Relaxed crystal structures

KNi2In9 (P6/mmm), relaxed in PBE:
{"group": "P6/mmm", "cell": {"a": 8.879, "c": 4.403}, "sites": [["K", "1a", 0, 0, 0], ["Ni", "2c", "1/3", "2/3", 0], ["In", "3f", 0.5, 0, 0], ["In", "6m", 0.2091, 0.4182, 0.5]]}

K2NiSb2 (Cmcm), relaxed in PBE:
{"group": "Cmcm", "cell": {"a": 7.251, "b": 14.388, "c": 6.169}, "sites": [["K", "4c", 0.5, 0.8981, 0.25], ["K", "4c", 0, 0.8, 0.25], ["Ni", "4a", 0, 0, 0], ["Sb", "8g", 0.1967, 0.0999, 0.25]]}

K2Ni3Te4 (Fmmm), relaxed in PBE:
{"group": "Fmmm", "cell": {"a": 6.512, "b": 11.392, "c": 14.052}, "sites": [["K", "8i", 0, 0, 0.1379], ["Ni", "4b", 0.5, 0, 0], ["Ni", "8e", 0.25, 0.25, 0], ["Te", "16m", 0, 0.3349, 0.1181]]}

KNi2Te3 (R-3m), relaxed in PBE:
{"group": "R-3m", "cell": {"a": 7.677, "c": 20.223}, "sites": [["K", "6c", 0, 0, 0.2059], ["Ni", "3a", 0, 0, 0], ["Ni", "9e", 0.5, 0, 0], ["Te", "18h", 0.1718, 0.8282, 0.0612]]}

KNi2Te3 (P-3m1), relaxed in PBE:
{"group": "P-3m1", "cell": {"a": 7.671, "c": 6.921}, "sites": [["K", "2d", "2/3", "1/3", 0.3648], ["Ni", "1a", 0, 0, 0], ["Ni", "3e", 0.5, 0, 0], ["Te", "6i", 0.1716, 0.8284, 0.1795]]}

K2NiTe2 (Immm), relaxed in PBE:
{"group": "Immm", "cell": {"a": 10.466, "b": 7.924, "c": 3.877}, "sites": [["K", "4f", 0.2003, 0.5, 0], ["Ni", "2a", 0, 0, 0], ["Te", "4h", 0, 0.2101, 0.5]]}

K2NiAs2 (Immm), relaxed in PBE:
{"group": "Immm", "cell": {"a": 10.276, "b": 6.703, "c": 3.993}, "sites": [["K", "4f", 0.1877, 0.5, 0], ["Ni", "2a", 0, 0, 0], ["As", "4h", 0, 0.189, 0.5]]}

K2NiAs2 (I41/amd), relaxed in PBE:
{"group": "I4_1/amd", "origin": 2, "cell": {"a": 6.052, "c": 30.215}, "sites": [["K", "8e", 0, 0.25, 0.1029], ["K", "8e", 0, 0.25, 0.461], ["Ni", "8c", 0, 0, 0], ["As", "16h", 0, 0.051, 0.7975]]}

K2NiBi2 (Cmcm), relaxed in PBE:
{"group": "Cmcm", "cell": {"a": 7.386, "b": 14.592, "c": 6.293}, "sites": [["K", "4c", 0.5, 0.8919, 0.25], ["K", "4c", 0, 0.8052, 0.25], ["Ni", "4a", 0, 0, 0], ["Bi", "8g", 0.2074, 0.0993, 0.25]]}

K2Ni3As4 (Fmmm), relaxed in PBE:
{"group": "Fmmm", "cell": {"a": 5.515, "b": 9.325, "c": 16.267}, "sites": [["K", "8i", 0, 0, 0.1715], ["Ni", "4b", 0.5, 0, 0], ["Ni", "8e", 0.25, 0.25, 0], ["As", "16m", 0, 0.334, 0.1072]]}

K2Ni3Se4 (Fmmm), no spin, relaxed in PBE:
{"group": "Fmmm", "cell": {"a": 6.131, "b": 10.465, "c": 13.667}, "sites": [["K", "8i", 0, 0, 0.1473], ["Ni", "4b", 0.5, 0, 0], ["Ni", "8e", 0.25, 0.25, 0], ["Se", "16m", 0, 0.333, 0.113]]}

K2Ni3Te4 (R-3m), relaxed in PBE:
{"group": "R-3m", "cell": {"a": 6.538, "c": 22.279}, "sites": [["K", "6c", 0, 0, 0.0883], ["Ni", "9e", 0.5, 0, 0], ["Te", "6c", 0, 0, 0.2589], ["Te", "6c", 0, 0, 0.408]]}
